Relaxed structures: P42/mnm TiO2(100) on Pbcn MgTe2O5(010)

6 cells of TiO2(100) on 2 of MgTe2O5(010), with [001] along [001]; the film is strained by +4.9% and +0.4% in the plane and −3.3% along its normal. The learned potential PET-MAD placed the film on the substrate, for up to three pairs of terminations. DFT then relaxed up to 6 Å on each side of the interface, with the rest of the substrate held and the rest of the film rigid, and the same atoms of each slab alone.

The interface (16 Mg, 176 O, 32 Te and 48 Ti atoms), relaxed in r2SCAN+rVV10:
272
Lattice="5.9394 0 0 0 14.4342 0 0 0 53.76" pbc="T T F"
O 0.073 1.145 7.334
O 2.891 6.09 7.338
O 0.073 8.362 7.334
O 2.891 13.307 7.338
O 1.482 3.613 7.385
O 1.482 10.83 7.385
Mg 4.453 0.008 7.689
Mg 4.453 7.225 7.689
Te 2.926 4.534 8.344
Te 2.926 11.751 8.344
Te 0.037 2.694 8.351
Te 0.037 9.911 8.351
O 3.909 1.411 8.958
O 4.997 5.818 8.953
O 3.909 8.628 8.958
O 4.997 13.036 8.953
O 1.053 2.221 9.884
O 1.913 4.995 9.884
O 1.053 9.438 9.884
O 1.913 12.212 9.884
Te 2.944 0.961 10.499
Te 0.027 6.255 10.497
Te 2.944 8.178 10.499
Te 0.027 13.472 10.497
O 4.457 0.005 11.426
O 3.236 2.546 11.437
O 5.671 4.669 11.433
O 4.457 7.222 11.426
O 3.236 9.764 11.437
O 5.671 11.886 11.433
Mg 1.484 3.606 11.491
Mg 1.484 10.823 11.491
Mg 4.455 3.609 12.724
Mg 4.455 10.826 12.724
O 1.485 0 12.777
O 0.295 2.534 12.824
O 2.674 4.683 12.824
O 1.485 7.217 12.777
O 0.295 9.751 12.824
O 2.674 11.9 12.824
Te 0.035 0.96 13.767
Te 2.935 6.257 13.767
Te 0.035 8.177 13.767
Te 2.935 13.474 13.767
O 4.059 2.232 14.292
O 4.85 4.985 14.292
O 4.059 9.449 14.292
O 4.85 12.202 14.292
O 1.09 1.376 15.254
O 1.88 5.841 15.254
O 1.09 8.594 15.254
O 1.88 13.058 15.254
Te 3.004 2.648 15.779
Te 5.905 4.569 15.779
Te 3.004 9.865 15.779
Te 5.905 11.786 15.779
O 3.265 1.075 16.722
O 5.644 6.142 16.722
O 3.265 8.292 16.722
O 5.644 13.359 16.722
Mg 1.485 0 16.822
O 4.455 3.609 16.769
Mg 1.485 7.217 16.822
O 4.455 10.826 16.769
Mg 4.455 0 18.017
Mg 4.455 7.217 18.017
O 0.295 1.075 18.117
O 1.485 3.609 18.07
O 2.674 6.142 18.117
O 0.295 8.292 18.117
O 1.485 10.826 18.07
O 2.674 13.359 18.117
Te 0.035 2.648 19.06
Te 2.935 4.569 19.06
Te 0.035 9.865 19.06
Te 2.935 11.786 19.06
O 4.059 1.376 19.585
O 4.85 5.841 19.585
O 4.059 8.594 19.585
O 4.85 13.058 19.585
O 1.09 2.232 20.547
O 1.88 4.985 20.547
O 1.09 9.449 20.547
O 1.88 12.202 20.547
Te 3.004 0.96 21.072
Te 5.905 6.257 21.072
Te 3.004 8.177 21.072
Te 5.905 13.474 21.072
O 3.265 2.534 22.015
O 5.644 4.683 22.015
O 3.265 9.751 22.015
O 5.644 11.9 22.015
O 4.455 0 22.062
Mg 1.485 3.609 22.115
O 4.455 7.217 22.062
Mg 1.485 10.826 22.115
Mg 4.418 10.848 23.215
O 1.346 7.209 23.327
O 2.716 4.697 23.403
O 0.257 9.783 23.396
O 2.648 11.961 23.36
Mg 4.464 3.678 23.451
O 1.303 14.339 23.512
O 0.288 2.588 23.598
Te 5.874 8.199 24.315
Te 3.094 13.47 24.334
Te 2.832 6.289 24.37
Te 0.079 0.969 24.513
O 4.883 12.276 24.629
O 3.888 9.652 24.753
O 4.846 5.323 25.124
O 3.93 2.586 25.34
O 1.684 5.769 25.742
O 0.944 8.636 25.835
O 1.334 1.236 25.914
O 2.479 12.956 26.007
Te 0.033 11.806 26.095
Te 3.155 9.743 26.442
Te 2.555 2.955 26.544
O 3.435 7.942 26.746
Te 5.386 4.708 26.826
O 5.859 13.493 26.812
Mg 1.574 7.193 27.091
O 4.723 10.762 27.182
O 3.57 4.549 27.381
Mg 1.751 14.223 27.357
O 2.935 1.586 27.901
O 5.895 6.209 27.914
O 1.648 7.964 28.927
O 4.825 3.089 29.007
O 1.648 12.902 28.956
O 1.616 3.388 29.123
O 4.509 8.241 29.136
O 4.57 12.918 29.09
Ti 3.19 2.525 29.715
Ti 5.918 7.337 29.708
Ti 0.112 12.335 29.999
Ti 3.127 12.315 30.033
Ti 0.261 2.687 30.114
Ti 3.06 7.511 30.066
O 1.695 1.424 30.672
O 4.564 6.301 30.661
O 1.603 11.141 30.707
O 4.593 11.138 30.748
O 4.575 1.469 30.785
O 1.623 6.309 30.761
O 3.175 3.973 31.183
O 0.152 8.801 31.199
O 0.14 4.033 31.326
O 3.059 8.843 31.285
O 0.15 13.642 31.258
O 3.111 13.627 31.29
Ti 1.465 9.755 32.035
Ti 4.463 4.92 32.06
Ti 1.644 0.215 32.161
Ti 4.601 0.242 32.153
Ti 1.548 5.117 32.163
Ti 4.512 9.869 32.195
O 0.162 1.065 33.024
O 0.132 5.898 33.048
O 3.118 5.856 33.033
O 0.11 10.672 33.034
O 3.11 10.712 33.038
O 3.103 1.037 33.056
O 4.59 3.438 33.447
O 4.58 8.274 33.445
O 1.615 13.086 33.446
O 1.631 3.436 33.453
O 1.624 8.268 33.458
O 4.603 13.084 33.46
Ti 0.138 2.604 34.367
Ti 3.107 2.604 34.367
Ti 0.138 7.416 34.367
Ti 3.107 7.416 34.367
Ti 0.138 12.227 34.367
Ti 3.107 12.227 34.367
O 1.622 1.728 35.29
O 4.591 1.728 35.29
O 1.622 6.539 35.29
O 4.591 6.539 35.29
O 1.622 11.35 35.29
O 4.591 11.35 35.29
O 0.137 4.136 35.661
O 3.106 4.136 35.661
O 0.137 8.947 35.661
O 3.106 8.947 35.661
O 0.137 13.758 35.661
O 3.106 13.758 35.661
Ti 1.623 0.199 36.585
Ti 4.592 0.199 36.585
Ti 1.623 5.01 36.585
Ti 4.592 5.01 36.585
Ti 1.623 9.821 36.585
Ti 4.592 9.821 36.585
O 0.138 1.074 37.507
O 3.108 1.074 37.507
O 0.138 5.886 37.507
O 3.108 5.886 37.507
O 0.138 10.697 37.507
O 3.108 10.697 37.507
O 1.623 3.478 37.881
O 4.593 3.478 37.881
O 1.623 8.29 37.881
O 4.593 8.29 37.881
O 1.623 13.101 37.881
O 4.593 13.101 37.881
Ti 0.138 2.604 38.804
Ti 3.107 2.604 38.804
Ti 0.138 7.416 38.804
Ti 3.107 7.416 38.804
Ti 0.138 12.227 38.804
Ti 3.107 12.227 38.804
O 1.622 1.728 39.726
O 4.591 1.728 39.726
O 1.622 6.539 39.726
O 4.591 6.539 39.726
O 1.622 11.35 39.726
O 4.591 11.35 39.726
O 0.137 4.136 40.097
O 3.106 4.136 40.097
O 0.137 8.947 40.097
O 3.106 8.947 40.097
O 0.137 13.758 40.097
O 3.106 13.758 40.097
Ti 1.623 0.199 41.021
Ti 4.592 0.199 41.021
Ti 1.623 5.01 41.021
Ti 4.592 5.01 41.021
Ti 1.623 9.821 41.021
Ti 4.592 9.821 41.021
O 0.138 1.014 41.954
O 3.108 1.014 41.954
O 0.138 5.825 41.954
O 3.108 5.825 41.954
O 0.138 10.637 41.954
O 3.108 10.637 41.954
O 1.623 3.426 42.333
O 4.592 3.426 42.333
O 1.623 8.238 42.333
O 4.592 8.238 42.333
O 1.623 13.049 42.333
O 4.592 13.049 42.333
Ti 0.129 2.65 43.259
Ti 3.099 2.65 43.259
Ti 0.129 7.462 43.259
Ti 3.099 7.462 43.259
Ti 0.129 12.273 43.259
Ti 3.099 12.273 43.259
O 1.623 1.633 44.176
O 4.592 1.633 44.176
O 1.623 6.444 44.176
O 4.592 6.444 44.176
O 1.623 11.256 44.176
O 4.592 11.256 44.176
O 0.142 3.911 44.611
O 3.112 3.911 44.611
O 0.142 8.723 44.611
O 3.112 8.723 44.611
O 0.142 13.534 44.611
O 3.112 13.534 44.611
Ti 1.62 0.302 45.429
Ti 4.59 0.302 45.429
Ti 1.62 5.113 45.429
Ti 4.59 5.113 45.429
Ti 1.62 9.925 45.429
Ti 4.59 9.925 45.429
O 0.136 0.74 46.421
O 3.106 0.74 46.421
O 0.136 5.551 46.421
O 3.106 5.551 46.421
O 0.136 10.363 46.421
O 3.106 10.363 46.421

The strained slab of P42/mnm TiO2(100) alone (96 O and 48 Ti atoms), relaxed in r2SCAN+rVV10:
144
Lattice="5.9394 0 0 0 14.4342 0 0 0 30.72" pbc="T T F"
O 1.627 3.162 6.632
O 4.597 3.16 6.632
O 1.627 7.972 6.632
O 4.597 7.973 6.632
O 1.627 12.783 6.632
O 4.597 12.784 6.632
Ti 0.142 2.733 7.626
Ti 3.111 2.733 7.626
Ti 0.142 7.544 7.626
Ti 3.112 7.544 7.626
Ti 0.142 12.355 7.626
Ti 3.112 12.355 7.626
O 1.628 1.551 8.463
O 4.598 1.551 8.463
O 1.628 6.363 8.463
O 4.598 6.363 8.463
O 1.628 11.174 8.463
O 4.598 11.174 8.463
O 0.143 4.073 8.878
O 3.112 4.073 8.878
O 0.143 8.884 8.878
O 3.113 8.884 8.878
O 0.143 13.695 8.878
O 3.112 13.695 8.878
Ti 1.628 0.268 9.8
Ti 4.598 0.267 9.798
Ti 1.627 5.079 9.799
Ti 4.597 5.079 9.799
Ti 1.626 9.891 9.799
Ti 4.595 9.89 9.799
O 0.143 1.048 10.73
O 3.112 1.048 10.73
O 0.143 5.86 10.73
O 3.113 5.86 10.73
O 0.142 10.671 10.73
O 3.112 10.671 10.73
O 1.627 3.451 11.101
O 4.597 3.451 11.101
O 1.627 8.263 11.101
O 4.597 8.263 11.101
O 1.627 13.074 11.101
O 4.597 13.074 11.101
Ti 0.143 2.631 12.035
Ti 3.113 2.631 12.035
Ti 0.143 7.442 12.035
Ti 3.113 7.442 12.035
Ti 0.143 12.253 12.035
Ti 3.113 12.253 12.035
O 1.627 1.754 12.957
O 4.597 1.754 12.957
O 1.627 6.565 12.957
O 4.597 6.565 12.957
O 1.627 11.377 12.957
O 4.597 11.377 12.957
O 0.142 4.162 13.328
O 3.112 4.162 13.328
O 0.142 8.973 13.328
O 3.112 8.973 13.328
O 0.142 13.785 13.328
O 3.112 13.785 13.328
Ti 1.628 0.225 14.252
Ti 4.598 0.225 14.252
Ti 1.628 5.036 14.252
Ti 4.598 5.036 14.252
Ti 1.628 9.848 14.252
Ti 4.598 9.848 14.252
O 0.144 1.1 15.174
O 3.114 1.1 15.174
O 0.144 5.912 15.174
O 3.114 5.912 15.174
O 0.144 10.723 15.174
O 3.114 10.723 15.174
O 1.629 3.505 15.548
O 4.599 3.505 15.548
O 1.629 8.316 15.548
O 4.599 8.316 15.548
O 1.629 13.128 15.548
O 4.599 13.128 15.548
Ti 0.143 2.631 16.471
Ti 3.113 2.631 16.471
Ti 0.143 7.442 16.471
Ti 3.113 7.442 16.471
Ti 0.143 12.253 16.471
Ti 3.113 12.253 16.471
O 1.627 1.754 17.393
O 4.597 1.754 17.393
O 1.627 6.565 17.393
O 4.597 6.565 17.393
O 1.627 11.377 17.393
O 4.597 11.377 17.393
O 0.142 4.162 17.764
O 3.112 4.162 17.764
O 0.142 8.973 17.764
O 3.112 8.973 17.764
O 0.142 13.785 17.764
O 3.112 13.785 17.764
Ti 1.628 0.225 18.688
Ti 4.598 0.225 18.688
Ti 1.628 5.036 18.688
Ti 4.598 5.036 18.688
Ti 1.628 9.848 18.688
Ti 4.598 9.848 18.688
O 0.144 1.04 19.621
O 3.114 1.04 19.621
O 0.144 5.852 19.621
O 3.114 5.852 19.621
O 0.144 10.663 19.621
O 3.114 10.663 19.621
O 1.628 3.452 20
O 4.598 3.452 20
O 1.628 8.264 20
O 4.598 8.264 20
O 1.628 13.075 20
O 4.598 13.075 20
Ti 0.134 2.677 20.926
Ti 3.104 2.677 20.926
Ti 0.134 7.488 20.926
Ti 3.104 7.488 20.926
Ti 0.134 12.299 20.926
Ti 3.104 12.299 20.926
O 1.628 1.659 21.843
O 4.598 1.659 21.843
O 1.628 6.47 21.843
O 4.598 6.47 21.843
O 1.628 11.282 21.843
O 4.598 11.282 21.843
O 0.148 3.938 22.279
O 3.117 3.938 22.279
O 0.148 8.749 22.279
O 3.117 8.749 22.279
O 0.148 13.56 22.279
O 3.117 13.56 22.279
Ti 1.626 0.328 23.096
Ti 4.596 0.328 23.096
Ti 1.626 5.14 23.096
Ti 4.596 5.14 23.096
Ti 1.626 9.951 23.096
Ti 4.596 9.951 23.096
O 0.142 0.766 24.088
O 3.111 0.766 24.088
O 0.142 5.577 24.088
O 3.111 5.577 24.088
O 0.142 10.389 24.088
O 3.111 10.389 24.088
